Relaxed structures from a DFT study of C on Ga's site at the As core of the 90° Shockley partial in GaAs (F-43m)

They can include metastable forms and reference structures, such as a clean host or a free molecule. Learned potentials proposed many of the starting structures, and made any amorphous part.

The defect in the dipole's cell (As288CGa287, charge +1), relaxed in r2SCAN:
576
Lattice="19.6274 -19.6999 0.0151 21.968 19.6999 -0.0305 0 0 16.0337" pbc="T T T"
Ga 22.733 -15.991 0.009
As 22.628 -13.535 0.006
Ga 17.982 -12.75 0.011
As 10.987 -10.277 0.021
As 17.957 -10.281 0.007
Ga 20.282 -9.45 0.005
As 20.322 -6.987 0.005
As 27.211 -6.984 -0.002
Ga 22.642 -6.157 0.001
Ga 29.514 -6.194 0.016
Ga 8.596 -6.122 0.017
Ga 15.705 -6.145 0
As 8.5 -3.664 0.017
As 22.77 -3.695 -0.001
As 29.576 -3.733 0.008
Ga 3.802 -2.863 0.014
Ga 18.194 -2.87 -0.001
Ga 38.39 -2.857 -0.005
As 18.538 -0.425 0
Ga 1.085 0.426 0.02
As 35.523 2.472 -0.01
As 21.142 2.872 -0.005
Ga 16.64 3.748 -0.001
Ga 23.47 3.711 -0.007
As 30.602 6.104 0.033
As 16.709 6.184 0.004
As 23.579 6.166 -0.003
Ga 32.948 6.929 0.001
Ga 19.001 6.989 -0.003
Ga 25.907 6.98 0.002
As 12.129 9.409 -0.014
As 19.019 9.438 0.002
As 25.944 9.441 -0.002
Ga 14.42 10.2 0.025
Ga 21.314 10.267 -0.006
Ga 28.27 10.262 0.011
As 21.273 12.727 -0.009
As 28.243 12.725 -0.006
Ga 16.685 13.399 -0.007
Ga 23.578 13.547 -0.012
As 23.462 16.004 -0.022
As 3.424 -0.413 0.076
Ga 7.9 0.396 0.058
Ga 30.58 3.624 0.09
As 14.391 12.644 0.068
Ga 31.882 -2.991 0.195
Ga 13.887 0.613 0.267
As 32.469 -0.595 0.698
Ga 11.641 0.604 1.302
As 34.86 -0.486 1.512
Ga 12.18 -6.056 1.942
As 12.241 -3.573 1.851
As 28.825 -0.482 1.944
Ga 24.334 0.429 1.931
Ga 39.158 0.455 1.95
As 10.97 2.928 1.894
Ga 8.709 7.016 1.944
As 21.868 19.279 1.938
As 16.997 -16.8 2.026
Ga 19.308 -15.978 2.017
As 19.172 -13.533 2.012
As 26.05 -13.502 1.987
Ga 14.468 -12.772 2.01
Ga 21.481 -12.713 2.007
As 14.465 -10.286 2.004
As 21.442 -10.26 2.006
As 28.315 -10.249 1.987
Ga 30.625 -9.494 2
Ga 9.821 -9.402 2.027
Ga 16.8 -9.445 2.011
Ga 23.745 -9.433 2.005
As 30.623 -7.058 2.007
As 16.841 -6.975 2.016
As 23.773 -6.98 2.003
As 9.831 -6.908 2.015
Ga 19.179 -6.157 2.01
Ga 26.078 -6.174 1.999
As 5.017 -3.668 2.025
As 19.31 -3.696 2.014
As 26.174 -3.716 1.995
Ga 35.14 -2.978 1.953
Ga 21.648 -2.859 1.999
Ga 28.478 -2.936 2.011
Ga 14.686 -2.813 1.978
As 21.979 -0.41 1.982
Ga 17.502 0.409 2.03
As 4.241 2.874 1.998
As 17.716 2.867 2.003
As 24.637 2.876 1.986
Ga 34.163 3.444 1.994
Ga 20.018 3.698 2.003
Ga 27.006 3.675 1.998
Ga 6.497 3.756 1.959
Ga 13.212 3.816 1.968
As 34.121 5.985 1.965
As 27.086 6.143 2
As 13.269 6.236 2
As 20.126 6.155 2.003
Ga 29.432 6.946 2.04
Ga 15.572 6.982 2.009
Ga 22.431 6.99 2.002
As 15.578 9.42 2.023
As 29.462 9.431 2.014
As 22.467 9.45 2
Ga 17.87 10.23 2.012
Ga 24.782 10.275 2.001
As 17.83 12.678 2.015
As 24.755 12.737 1.995
Ga 20.102 13.542 1.984
Ga 27.075 13.571 2
As 19.975 16.011 1.965
Ga 22.263 16.827 1.967
Ga 32.906 -6.258 2.115
Ga 7.341 -2.795 2.063
As 15.211 -0.402 2.059
Ga 4.633 0.424 2.063
As 31.703 2.76 2.141
As 32.88 -3.801 2.232
As 7.017 -0.341 2.201
Ga 31.066 0.393 2.471
As 11.753 -0.364 3.634
Ga 11.193 -2.753 3.912
As 38.105 -0.434 3.944
Ga 27.662 0.405 3.895
Ga 35.785 0.453 3.884
Ga 9.86 3.799 3.922
As 9.847 6.232 3.94
As 20.441 -16.823 4.018
Ga 22.736 -15.996 4.02
As 15.683 -13.531 4.017
As 22.619 -13.546 4.012
Ga 18.009 -12.711 4.016
Ga 24.912 -12.723 4.006
As 10.99 -10.294 4.014
As 17.976 -10.257 4.012
As 24.867 -10.276 4.006
Ga 27.163 -9.479 3.996
Ga 13.306 -9.4 3.999
Ga 20.296 -9.438 4.01
As 20.332 -6.982 4.009
As 27.162 -7.044 4.003
As 13.325 -6.909 3.98
Ga 29.47 -6.334 4.011
Ga 22.645 -6.153 4.005
Ga 15.683 -6.115 4.018
Ga 8.674 -6.006 4.025
As 29.468 -3.918 3.999
As 22.767 -3.697 4.001
As 36.227 -3.735 4.008
As 15.781 -3.648 4.028
As 8.697 -3.498 4.029
Ga 3.77 -2.873 4.011
Ga 18.165 -2.851 4.016
Ga 25.081 -2.873 3.995
As 3.401 -0.421 4.001
As 25.361 -0.42 3.968
Ga 1.07 0.419 3.968
Ga 14.054 0.393 4.046
Ga 20.877 0.421 4.021
As 28.152 2.829 4.022
As 14.285 2.867 3.955
As 21.155 2.873 4.003
As 35.433 2.867 4.012
As 7.574 2.998 3.988
Ga 16.579 3.681 4.001
Ga 23.485 3.706 3.995
Ga 37.765 3.722 3.986
As 16.68 6.137 4.01
As 23.594 6.168 4
Ga 32.951 6.901 3.989
Ga 12.137 7.016 4.001
Ga 18.978 6.958 4.007
Ga 25.922 6.992 4.002
As 12.129 9.447 4.008
As 19.009 9.412 4.011
As 25.966 9.462 4
Ga 14.436 10.199 4.032
Ga 21.301 10.259 4.001
Ga 28.298 10.304 4.009
As 21.26 12.721 3.992
As 28.303 12.787 3.998
Ga 16.679 13.501 4.011
Ga 23.563 13.54 3.992
As 23.436 15.996 3.977
Ga 18.854 16.809 3.991
As 18.528 -0.408 4.073
Ga 30.567 3.613 4.14
As 30.596 6.093 4.07
As 14.42 12.635 4.074
Ga 31.671 -3.033 4.247
Ga 8.062 0.606 4.285
As 31.156 -0.638 4.787
Ga 10.302 0.593 5.328
As 28.852 -0.619 5.766
As 34.773 -0.473 5.895
As 10.939 2.917 5.904
As 16.964 -16.814 6.02
Ga 19.279 -15.988 6.021
As 19.167 -13.536 6.022
As 26.044 -13.506 6.024
Ga 14.512 -12.695 6.021
Ga 21.477 -12.72 6.019
As 21.436 -10.266 6.017
As 28.309 -10.262 6
As 14.488 -10.232 6.005
Ga 30.609 -9.487 6.029
Ga 9.822 -9.409 6.022
Ga 16.821 -9.421 6.015
Ga 23.738 -9.443 6.009
As 30.603 -7.055 6.038
As 16.858 -6.964 6.009
As 23.759 -6.993 6.012
As 9.83 -6.914 6.024
Ga 19.193 -6.151 6.012
Ga 26.063 -6.203 6.009
Ga 12.176 -6.057 6.005
As 26.132 -3.756 6.009
As 4.988 -3.697 6.01
As 19.322 -3.696 6.008
As 12.228 -3.569 6.005
Ga 28.429 -3.025 5.983
Ga 21.659 -2.863 6.008
Ga 35.075 -2.936 6.009
Ga 7.3 -2.815 6.01
As 21.997 -0.416 6.016
Ga 4.447 0.411 6.043
Ga 24.316 0.441 5.995
Ga 39.263 0.436 5.954
As 4.233 2.875 6.012
As 17.696 2.864 6.011
As 24.622 2.887 6.007
Ga 13.23 3.709 5.968
Ga 20.012 3.687 6.005
Ga 26.976 3.702 6
Ga 6.5 3.753 6.018
As 20.121 6.148 6.011
As 13.255 6.161 5.989
As 27.077 6.163 6.012
As 34.16 6.152 6.011
Ga 8.709 6.998 5.962
Ga 15.552 6.958 6.014
Ga 22.43 6.981 6.003
Ga 29.42 6.976 6.047
As 15.57 9.403 6.033
As 22.463 9.442 6.004
As 29.456 9.451 6.02
Ga 17.861 10.229 6.008
Ga 24.779 10.262 6.003
As 17.83 12.681 6.004
As 24.743 12.722 5.996
Ga 20.112 13.528 6.003
Ga 27.061 13.549 5.995
As 20.004 15.986 5.996
Ga 22.284 16.828 5.991
As 21.972 19.288 5.971
Ga 32.896 -6.292 6.091
Ga 14.643 -2.784 6.055
As 6.732 -0.405 6.085
Ga 17.329 0.417 6.071
Ga 34.23 3.696 6.05
As 32.869 -3.858 6.168
As 14.934 -0.334 6.196
As 31.908 2.828 6.156
Ga 32.554 0.452 6.463
As 10.183 -0.392 7.64
Ga 10.81 -2.779 7.912
As 25.514 -0.418 7.94
Ga 27.902 0.423 7.902
Ga 35.916 0.392 7.896
Ga 9.872 3.765 7.924
As 20.433 -16.821 8.027
Ga 22.727 -15.994 8.026
As 15.683 -13.525 8.026
As 22.627 -13.538 8.023
Ga 18.008 -12.705 8.027
Ga 24.91 -12.679 8.016
As 10.984 -10.255 8.038
As 17.974 -10.247 8.024
As 24.881 -10.236 8.015
Ga 13.317 -9.413 8.014
Ga 20.295 -9.432 8.022
Ga 27.185 -9.439 8.004
As 20.329 -6.974 8.022
As 27.203 -6.99 8.015
As 13.357 -6.943 7.99
Ga 22.647 -6.151 8.018
Ga 29.505 -6.202 8.034
Ga 8.596 -6.126 8.033
Ga 15.707 -6.139 8.017
As 36.222 -3.784 8.001
As 8.497 -3.666 8.033
As 15.835 -3.684 8.011
As 22.77 -3.69 8.017
As 29.564 -3.743 8.027
Ga 3.805 -2.866 8.032
Ga 18.196 -2.868 8.017
Ga 25.09 -2.862 8.009
As 18.541 -0.423 8.017
As 38.21 -0.436 7.967
Ga 1.109 0.422 8.041
Ga 20.863 0.422 8.001
As 35.448 2.827 8.022
As 7.627 2.875 7.998
As 21.144 2.872 8.012
As 28.185 2.861 7.983
As 14.358 2.996 8.006
Ga 16.64 3.749 8.015
Ga 23.472 3.712 8.01
Ga 37.758 3.721 8.004
As 30.601 6.111 8.047
As 9.839 6.2 7.961
As 16.707 6.186 8.02
As 23.58 6.169 8.014
Ga 12.137 6.975 7.991
Ga 18.998 6.996 8.014
Ga 25.91 6.982 8.018
Ga 32.938 6.96 8.017
As 12.131 9.407 8.002
As 19.016 9.447 8.018
As 25.944 9.443 8.015
Ga 14.427 10.2 8.039
Ga 21.315 10.266 8.011
Ga 28.27 10.264 8.027
As 21.275 12.721 8.008
As 28.241 12.728 8.011
Ga 16.682 13.47 8.007
Ga 23.578 13.545 8.005
As 23.467 16.001 7.996
Ga 18.844 16.801 7.997
As 3.441 -0.416 8.094
Ga 7.886 0.393 8.074
Ga 30.58 3.63 8.101
As 14.403 12.64 8.08
Ga 31.873 -3.017 8.226
Ga 13.885 0.612 8.282
As 32.443 -0.63 8.738
Ga 11.638 0.603 9.318
As 34.718 -0.606 9.819
As 12.24 -3.572 9.869
As 10.97 2.927 9.911
As 16.985 -16.806 10.024
Ga 19.293 -15.977 10.031
As 19.176 -13.529 10.027
As 26.045 -13.508 10.005
Ga 14.474 -12.737 10.029
Ga 21.484 -12.712 10.025
As 14.469 -10.259 10.025
As 21.444 -10.258 10.023
As 28.306 -10.261 10.005
Ga 30.614 -9.512 10.016
Ga 16.806 -9.43 10.03
Ga 23.746 -9.432 10.023
As 30.604 -7.083 10.023
As 16.845 -6.964 10.035
As 23.774 -6.979 10.022
As 9.831 -6.908 10.037
Ga 19.183 -6.151 10.028
Ga 26.078 -6.173 10.017
Ga 12.18 -6.054 9.962
As 5.013 -3.668 10.048
As 19.312 -3.691 10.033
As 26.173 -3.714 10.014
Ga 35.105 -3.026 10.025
Ga 21.65 -2.856 10.019
Ga 28.476 -2.929 10.028
Ga 14.686 -2.812 9.995
As 28.802 -0.471 9.968
As 21.983 -0.408 10.004
Ga 17.502 0.41 10.047
Ga 24.339 0.429 9.955
Ga 39.271 0.447 9.972
As 4.237 2.871 10.016
As 17.716 2.869 10.02
As 24.638 2.878 10.004
Ga 34.146 3.574 10.014
Ga 20.019 3.699 10.018
Ga 27.006 3.677 10.014
Ga 6.493 3.751 9.976
Ga 13.212 3.816 9.985
As 27.088 6.145 10.018
As 34.107 6.069 10.011
As 13.269 6.236 10.017
As 20.126 6.156 10.016
Ga 8.704 7.007 9.961
Ga 15.572 6.982 10.026
Ga 22.432 6.992 10.02
As 15.578 9.42 10.041
As 29.462 9.434 10.032
As 22.466 9.452 10.021
Ga 17.863 10.248 10.026
Ga 24.782 10.276 10.019
As 17.822 12.702 10.028
As 24.753 12.738 10.016
Ga 20.111 13.523 10.013
Ga 27.073 13.571 10.02
As 20.001 15.977 9.997
Ga 22.279 16.819 9.997
As 21.947 19.276 10
Ga 9.821 -9.402 10.054
Ga 32.888 -6.312 10.124
Ga 7.338 -2.797 10.083
As 15.21 -0.401 10.075
Ga 4.622 0.42 10.094
As 31.707 2.779 10.15
Ga 29.434 6.95 10.058
As 32.862 -3.881 10.242
As 7.01 -0.343 10.225
Ga 31.046 0.406 10.452
As 11.753 -0.364 11.65
Ga 11.193 -2.753 11.93
As 38.084 -0.441 11.912
Ga 27.672 0.407 11.93
Ga 9.859 3.798 11.939
As 20.442 -16.823 12.033
Ga 22.738 -15.995 12.037
As 15.681 -13.533 12.027
As 22.619 -13.545 12.031
Ga 18.008 -12.713 12.028
Ga 24.913 -12.722 12.024
As 17.976 -10.258 12.029
As 24.868 -10.275 12.024
Ga 27.163 -9.477 12.014
Ga 13.307 -9.397 12.026
Ga 20.296 -9.439 12.027
As 20.333 -6.982 12.027
As 27.164 -7.041 12.021
As 13.325 -6.907 12.002
Ga 29.472 -6.33 12.027
Ga 22.646 -6.152 12.024
Ga 15.683 -6.114 12.038
Ga 8.674 -6.006 12.046
As 29.472 -3.912 12.016
As 22.768 -3.696 12.02
As 15.781 -3.647 12.046
As 8.697 -3.497 12.048
Ga 3.77 -2.874 12.043
Ga 18.164 -2.851 12.034
Ga 25.083 -2.872 12.015
As 25.369 -0.419 11.996
Ga 1.068 0.419 12.039
Ga 20.877 0.421 12.039
Ga 35.757 0.438 11.995
As 28.149 2.834 12.041
As 14.285 2.867 11.972
As 21.155 2.873 12.019
As 35.427 2.86 11.998
As 7.574 2.996 12.005
Ga 16.579 3.681 12.018
Ga 23.485 3.707 12.013
Ga 37.762 3.719 11.985
As 16.679 6.138 12.028
As 9.847 6.231 11.957
As 23.594 6.169 12.017
Ga 32.953 6.906 12.042
Ga 12.136 7.014 12.019
Ga 18.978 6.959 12.02
Ga 25.923 6.992 12.019
As 12.129 9.444 12.025
As 19.008 9.412 12.019
As 25.966 9.462 12.018
Ga 21.301 10.259 12.026
Ga 28.298 10.303 12.029
As 21.259 12.721 12.026
As 28.303 12.787 12.017
Ga 16.676 13.498 12.042
Ga 23.563 13.539 12.017
As 23.436 15.995 12.013
Ga 18.85 16.806 11.993
As 10.99 -10.29 12.054
As 36.224 -3.738 12.063
As 3.4 -0.421 12.052
As 18.527 -0.407 12.091
Ga 14.053 0.393 12.063
Ga 30.561 3.62 12.14
As 30.597 6.099 12.092
Ga 14.437 10.192 12.054
As 14.42 12.626 12.092
Ga 31.685 -3.045 12.236
Ga 8.062 0.605 12.305
As 31.225 -0.634 12.761
Ga 10.304 0.593 13.345
As 28.911 -0.605 13.783
As 10.939 2.918 13.921
As 16.978 -16.811 14.011
Ga 19.296 -15.988 14.032
As 19.162 -13.54 14.036
As 26.048 -13.502 14.041
Ga 14.508 -12.723 14.039
Ga 21.474 -12.72 14.037
As 14.485 -10.254 14.027
As 21.435 -10.266 14.034
As 28.315 -10.254 14.017
Ga 30.617 -9.474 14.044
Ga 9.821 -9.406 14.049
Ga 16.816 -9.434 14.033
Ga 23.738 -9.441 14.027
As 16.855 -6.973 14.027
As 23.763 -6.99 14.029
As 9.83 -6.913 14.046
Ga 19.189 -6.156 14.03
Ga 26.069 -6.196 14.027
Ga 12.176 -6.058 14.025
As 4.992 -3.698 14.033
As 19.321 -3.7 14.025
As 26.146 -3.746 14.026
As 12.229 -3.57 14.022
Ga 28.446 -3.008 13.999
Ga 21.657 -2.864 14.026
Ga 7.302 -2.813 14.031
As 21.996 -0.417 14.035
Ga 24.315 0.44 14.016
Ga 39.132 0.44 13.961
As 4.237 2.879 14.03
As 17.696 2.864 14.027
As 24.622 2.886 14.026
Ga 13.23 3.708 13.986
Ga 20.012 3.687 14.02
Ga 26.975 3.704 14.019
Ga 6.503 3.757 14.034
As 20.121 6.148 14.024
As 13.255 6.159 14.007
As 27.075 6.163 14.031
Ga 8.714 7.004 13.978
Ga 15.551 6.955 14.034
Ga 22.43 6.979 14.021
As 22.464 9.439 14.024
As 29.456 9.449 14.04
Ga 17.866 10.21 14.023
Ga 24.779 10.261 14.022
As 17.836 12.658 14.018
As 24.745 12.72 14.016
Ga 20.101 13.545 14.032
Ga 27.063 13.548 14.015
As 19.976 16.02 14.027
Ga 22.267 16.836 14.019
As 21.881 19.29 14.025
As 30.617 -7.038 14.053
Ga 32.913 -6.268 14.103
Ga 35.115 -2.908 14.086
Ga 14.642 -2.784 14.073
As 6.739 -0.403 14.112
Ga 4.458 0.415 14.074
Ga 17.327 0.417 14.087
Ga 34.258 3.584 14.063
As 34.178 6.077 14.055
Ga 29.417 6.974 14.068
As 15.57 9.4 14.055
As 32.893 -3.817 14.176
As 34.929 -0.374 14.231
As 14.933 -0.334 14.213
As 31.899 2.83 14.169
Ga 32.571 0.476 14.492
As 10.191 -0.392 15.656
Ga 10.813 -2.779 15.929
C 35.846 0.328 15.922
Ga 27.918 0.419 15.918
Ga 9.873 3.767 15.941
As 20.438 -16.817 16.042
As 15.648 -13.609 16.042
Ga 24.912 -12.676 16.032
As 24.885 -10.232 16.032
Ga 13.315 -9.425 16.032
Ga 27.189 -9.433 16.021
As 13.356 -6.952 16.007
As 36.216 -3.863 16.021
As 15.834 -3.688 16.028
Ga 25.091 -2.862 16.024
As 25.522 -0.42 15.956
As 37.859 -0.322 15.978
Ga 20.858 0.422 16.016
As 7.629 2.877 16.015
As 28.186 2.859 16.001
As 14.358 2.997 16.023
Ga 37.775 3.617 16.013
As 9.84 6.202 15.977
Ga 12.136 6.975 16.008
